Relaxed surfaces of La2TiN3 (C2/c)

Miller indices refer to the conventional cell with roughly a = 5.7 Å, b = 11.2 Å, c = 12.2 Å, beta = 93.1°. A slab's termination, or an adsorbate's site, needn't be the most stable one. Unless it was free, the lattice is the bulk crystal's, which may come from another functional.

A (010) slab (16 La, 24 N and 8 Ti atoms), relaxed in r2SCAN:
48
Lattice="5.664 0 0 0.639 12.2068 0 0 0 25.6943" pbc="T T F"
La 1.516 1.805 7.947
La 4.467 4.299 7.947
N 3.826 1.554 8.285
N 2.157 4.55 8.285
La 1.703 6.831 8.776
La 4.919 11.479 8.776
N 4.858 6.416 9.025
N 1.764 11.895 9.025
N 3.311 9.155 9.114
N 0.16 3.052 10.002
Ti 4.586 8.07 9.957
N 0.479 9.155 10.01
Ti 2.037 10.24 9.957
Ti 4.122 2.116 10.148
Ti 1.862 3.988 10.148
N 4.391 0.459 11.082
N 1.593 5.644 11.082
La 1.332 0.933 11.336
La 4.652 5.17 11.336
N 2.992 3.052 11.587
N 4.242 7.682 11.836
N 2.38 10.629 11.836
La 1.735 7.937 12.243
La 4.887 10.373 12.243
La 4.247 1.834 13.451
La 1.736 4.27 13.451
N 1.091 1.578 13.858
N 4.892 4.525 13.858
N 0.479 9.155 14.108
La 4.483 7.037 14.358
La 2.139 11.274 14.358
N 1.878 6.562 14.612
N 4.744 11.748 14.612
Ti 1.609 8.219 15.546
Ti 5.013 10.091 15.546
Ti 1.434 1.967 15.738
N 2.992 3.052 15.684
Ti 4.549 4.137 15.738
N 3.311 9.155 15.692
N 0.16 3.052 16.58
N 1.707 0.312 16.669
N 4.276 5.791 16.669
La 4.216 0.727 16.918
La 1.768 5.376 16.918
N 1.314 7.657 17.41
N 5.309 10.653 17.41
La 4.668 7.908 17.747
La 1.955 10.402 17.747

A (10-1) slab (32 La, 48 N and 16 Ti atoms), relaxed in r2SCAN:
96
Lattice="11.1502 0 0 0 13.2006 0 0 0 24.9478" pbc="T T F"
Ti 0.097 3.145 8.053
Ti 5.478 9.746 8.053
La 7.83 3.135 8.275
La 4.291 4.014 8.257
La 8.895 9.736 8.275
La 1.284 10.615 8.257
N 1.951 3.658 8.39
N 3.624 10.258 8.39
N 9.963 1.686 8.463
N 5.654 1.828 8.51
N 6.762 8.286 8.463
N 11.071 8.428 8.51
N 10.27 4.647 8.579
N 6.455 11.247 8.579
La 1.358 6.08 8.663
La 4.217 12.68 8.663
N 6.781 5.23 9.031
N 3.82 6.298 9.002
N 9.945 11.83 9.031
N 1.755 12.898 9.002
Ti 11.041 0.209 9.227
Ti 5.684 6.809 9.227
La 8.893 6.485 9.362
La 7.832 13.085 9.362
Ti 5.576 1.982 10.379
Ti -0.001 8.582 10.379
La 2.15 2.286 10.532
La 3.425 8.887 10.532
N 7.507 2.407 10.674
N 9.218 9.008 10.674
N 4.454 3.486 10.785
N 1.121 10.086 10.785
N 4.362 0.511 10.949
La 9.967 3.059 10.889
N 1.213 7.112 10.949
La 6.758 9.659 10.889
N 11.005 0.519 11.133
N 5.72 7.119 11.133
N 1.113 4.289 11.636
La 6.825 4.694 11.568
N 9.286 5.536 11.606
N 4.462 10.889 11.636
La 9.901 11.294 11.568
N 7.44 12.137 11.606
La 3.35 5.572 11.709
La 2.225 12.172 11.709
Ti 0.062 5.843 11.931
Ti 5.514 12.443 11.931
Ti 11.089 0.89 13.017
Ti 5.637 7.49 13.017
La 7.8 1.161 13.238
La 8.925 7.761 13.238
N 1.865 1.196 13.342
N 10.037 2.443 13.312
N 3.711 7.796 13.342
N 6.688 9.044 13.312
La 4.325 2.039 13.38
La 1.25 8.639 13.38
N 0.145 6.214 13.815
N 5.43 12.814 13.815
N 6.788 6.221 13.998
N 9.937 12.821 13.998
La 1.183 3.674 14.058
La 4.392 10.274 14.058
N 6.696 3.247 14.163
N 10.029 9.847 14.163
N 3.643 4.325 14.274
N 1.932 10.925 14.274
La 9 4.446 14.416
La 7.725 11.046 14.416
Ti 5.574 4.751 14.569
Ti 0.001 11.351 14.569
La 2.257 0.248 15.586
La 3.318 6.848 15.586
Ti 0.109 6.524 15.721
Ti 5.466 13.124 15.721
N 7.33 0.435 15.946
N 4.369 1.503 15.917
N 9.395 7.035 15.946
N 1.206 8.103 15.917
La 9.792 0.652 16.285
La 6.933 7.253 16.285
N 0.88 2.086 16.369
N 5.496 4.904 16.438
N 4.695 8.686 16.369
N 0.079 11.505 16.438
N 1.187 5.047 16.485
N 4.388 11.647 16.485
N 9.199 3.075 16.557
N 7.526 9.675 16.557
La 6.859 2.718 16.691
La 3.32 3.597 16.673
La 9.866 9.318 16.691
La 2.255 10.197 16.673
Ti 11.053 3.587 16.895
Ti 5.673 10.187 16.895

A (021) slab (24 La, 36 N and 12 Ti atoms), relaxed in r2SCAN with the first 34 atoms held:
72
Lattice="5.664 0 0 -2.193 13.4197 0 0 0 31.5244" pbc="T T F"
N 2.992 7.937 12.673
N 2.672 1.327 12.891
Ti 1.476 2.754 13.609
N 4.467 5.536 13.562
La 1.356 5.963 13.559
La -1.156 12.784 13.803
La 1.765 9.927 14.031
N -0.16 1.872 14.085
N 1.955 12.503 14.124
N -0.767 10.303 14.28
Ti 3.869 0.935 14.439
N 1.745 3.978 15.122
La 4.219 7.661 15.066
N 1.087 7.603 15.513
La 4.277 3.92 15.57
Ti -1.037 10.645 16.196
N 3.599 1.278 16.356
N -1.316 12.498 16.512
La 1.067 1.654 16.604
N 2.992 9.708 16.551
La 1.795 12.216 16.832
Ti 1.356 8.827 17.026
La 1.476 5.618 17.076
N 4.029 6.044 17.073
N 0.16 10.253 17.744
N -0.16 3.643 17.962
N 1.635 7.853 18.633
La 4.188 8.279 18.63
Ti 4.308 5.07 18.68
La 3.869 1.681 18.875
La -1.067 12.243 19.102
N 1.316 1.399 19.195
N 2.672 4.188 19.156
N 2.065 12.619 19.351
Ti 3.875 0.542 8.615
La 1.506 10.214 8.647
N -0.085 13.409 8.735
N 2.561 12.316 8.865
La 4.375 7.647 9.002
N -0.911 10.129 9.09
N 2.117 7.91 9.179
Ti -1.288 12.01 9.307
La 1.436 5.365 9.988
N 4.144 1.456 10.19
La 1.43 1.404 10.598
N 3.623 5.442 10.558
Ti 1.867 8.28 11.103
N -1.308 12.418 11.232
N 1.525 10.126 11.278
N 0.257 7.229 11.368
La 1.803 12.648 11.493
La -0.986 9.884 11.703
La 4.258 3.297 11.859
N 1.171 3.721 11.95
Ti 4.22 6.556 11.978
Ti 1.039 3.25 19.444
La 1.493 9.956 20.122
N 4.582 6.291 20.223
La 1.434 6.264 20.635
N -1.23 9.914 20.595
N 0.663 3.645 21.296
Ti 2.017 12.955 21.278
N 3.744 1.392 21.508
La 4.092 3.869 21.598
N -1.819 12.774 21.71
La 1.349 1.406 21.987
N 1.669 8.328 22.067
Ti -0.93 11.101 22.09
N 0.976 11.476 22.102
La 4.193 7.991 22.192
N -1.013 9.887 23.517
La 1.417 9.829 23.747

A (11-1) slab (24 La, 36 N and 12 Ti atoms), relaxed in r2SCAN:
72
Lattice="6.2532 0 0 -2.2757 13.003 0 0 0 29.132" pbc="T T F"
La -0.778 6.098 7.801
Ti 2.92 3.885 7.973
N 1.472 5.137 8.178
La 1.235 0.079 8.366
N 2.254 2.197 8.386
N 0.897 7.966 8.58
La 2.667 9.749 8.708
N 1.205 12.217 8.817
N 4.514 4.132 9.046
Ti 2.069 6.665 9.171
N 3.861 7.487 9.177
La 4.156 1.452 9.671
N -1.27 10.89 9.956
La 0.701 3.565 10.107
Ti 0.581 11.48 10.402
N 0.304 1.021 10.496
La -0.5 8.456 10.466
N 1.758 10.027 10.848
N 1.437 6.266 10.97
La 3.791 4.987 11.341
La 3.585 11.707 11.748
N 1.116 12.903 11.689
Ti 1.784 1.065 11.796
N 2.682 2.74 11.83
La 2.637 8.175 12.493
N -0.358 4.11 12.553
Ti 0.469 5.831 12.592
N -1.2 6.963 12.66
La 4.752 1.83 13.167
N 4.522 9.856 13.245
N 0.951 0.717 13.472
N 1.998 5.753 13.838
La 0.394 11.465 13.771
Ti -0.639 8.434 13.889
La 1.603 3.281 14.214
N 1.178 9.08 14.274
La 4.331 5.419 14.918
N 2.48 12.622 14.858
Ti 0.32 0.265 15.243
N 3.936 2.947 15.294
La 3.264 10.237 15.361
N -1.271 7.983 15.66
N -0.864 11.846 15.887
La 1.182 6.869 15.965
N 0.881 1.736 16.472
Ti 5.465 2.869 16.54
La 3.297 0.525 16.639
N 0.039 4.589 16.579
N 3.252 5.96 17.302
Ti 4.15 7.635 17.336
N 2.542 8.8 17.443
La 0.073 9.995 17.384
La 2.143 3.713 17.791
N 4.497 2.433 18.162
N 1.9 11.676 18.284
N -0.624 7.679 18.636
La 0.181 0.243 18.666
Ti 3.077 10.222 18.73
La 5.233 5.135 19.025
N -1.325 10.813 19.176
La 1.778 7.247 19.461
N 2.073 1.212 19.955
Ti 3.865 2.034 19.961
N 1.42 4.567 20.086
N 2.453 9.486 20.315
La 0.991 11.953 20.424
N 5.037 0.734 20.552
N 3.68 6.503 20.746
La 4.699 8.62 20.766
N 4.462 3.563 20.954
Ti 3.014 4.815 21.159
La 0.458 2.601 21.331

A (010) slab (16 La, 24 N and 8 Ti atoms), relaxed in RPBE:
48
Lattice="5.75 0 0 0.6298 12.3058 0 0 0 25.7754" pbc="T T F"
La 1.538 1.776 7.951
La 4.527 4.377 7.951
N 3.819 1.534 8.314
N 2.246 4.619 8.314
La 1.69 6.898 8.797
La 5.004 11.561 8.797
N 4.974 6.484 9.019
N 1.721 11.975 9.019
N 3.347 9.229 9.117
N 0.157 3.076 9.941
Ti 4.64 8.141 9.977
N 0.472 9.229 10.036
Ti 2.054 10.318 9.977
Ti 4.196 2.124 10.169
Ti 1.869 4.029 10.169
N 4.502 0.478 11.126
N 1.563 5.675 11.126
La 1.329 0.931 11.368
La 4.736 5.222 11.368
N 3.032 3.076 11.579
N 4.276 7.727 11.871
N 2.418 10.732 11.871
La 1.763 7.992 12.285
La 4.932 10.466 12.285
La 4.323 1.839 13.49
La 1.742 4.314 13.49
N 1.086 1.574 13.904
N 4.979 4.579 13.904
N 0.472 9.229 14.196
La 4.519 7.084 14.407
La 2.176 11.375 14.407
N 1.942 6.631 14.649
N 4.753 11.828 14.649
Ti 1.636 8.276 15.607
Ti 5.059 10.182 15.607
N 3.032 3.076 15.739
Ti 1.45 1.988 15.799
Ti 4.615 4.165 15.799
N 3.347 9.229 15.834
N 0.157 3.076 16.659
N 1.784 0.331 16.756
N 4.281 5.822 16.756
La 4.25 0.745 16.978
La 1.815 5.408 16.978
N 1.259 7.686 17.461
N 5.436 10.772 17.461
La 4.728 7.929 17.825
La 1.967 10.529 17.825

A (010) slab (16 La, 24 N and 8 Ti atoms), relaxed in RPBE with the first 31 atoms held:
48
Lattice="5.75 0 0 0.6298 12.3058 0 0 0 25.7754" pbc="T T F"
La 1.538 1.776 6.701
La 4.527 4.377 6.701
N 3.819 1.534 7.064
N 2.246 4.619 7.064
La 1.69 6.898 7.547
La 5.004 11.561 7.547
N 4.974 6.484 7.769
N 1.721 11.975 7.769
N 3.347 9.229 7.867
N 0.157 3.076 8.691
Ti 4.64 8.141 8.727
Ti 2.054 10.318 8.727
N 0.472 9.229 8.786
Ti 4.196 2.124 8.919
Ti 1.869 4.029 8.919
N 4.502 0.478 9.876
N 1.563 5.675 9.876
La 1.329 0.931 10.118
La 4.736 5.222 10.118
N 3.032 3.076 10.329
N 4.276 7.727 10.621
N 2.418 10.732 10.621
La 1.763 7.992 11.035
La 4.932 10.466 11.035
La 4.323 1.839 12.24
La 1.742 4.314 12.24
N 1.086 1.574 12.654
N 4.979 4.579 12.654
N 0.472 9.229 12.946
La 4.519 7.084 13.157
La 2.176 11.375 13.157
N 1.967 6.63 13.408
N 4.75 11.81 13.425
Ti 1.623 8.282 14.327
Ti 5.039 10.151 14.354
Ti 1.635 1.988 14.52
Ti 4.77 4.142 14.533
N 3.319 9.249 14.503
N 3.485 2.636 14.552
N 0.702 3.518 15.158
N 1.302 0.353 15.517
N 4.368 5.798 15.468
La 4.593 0.662 15.756
La 1.941 5.496 15.803
N 1.321 7.815 16.263
N 5.378 10.633 16.25
La 4.811 7.96 16.596
La 1.977 10.431 16.567
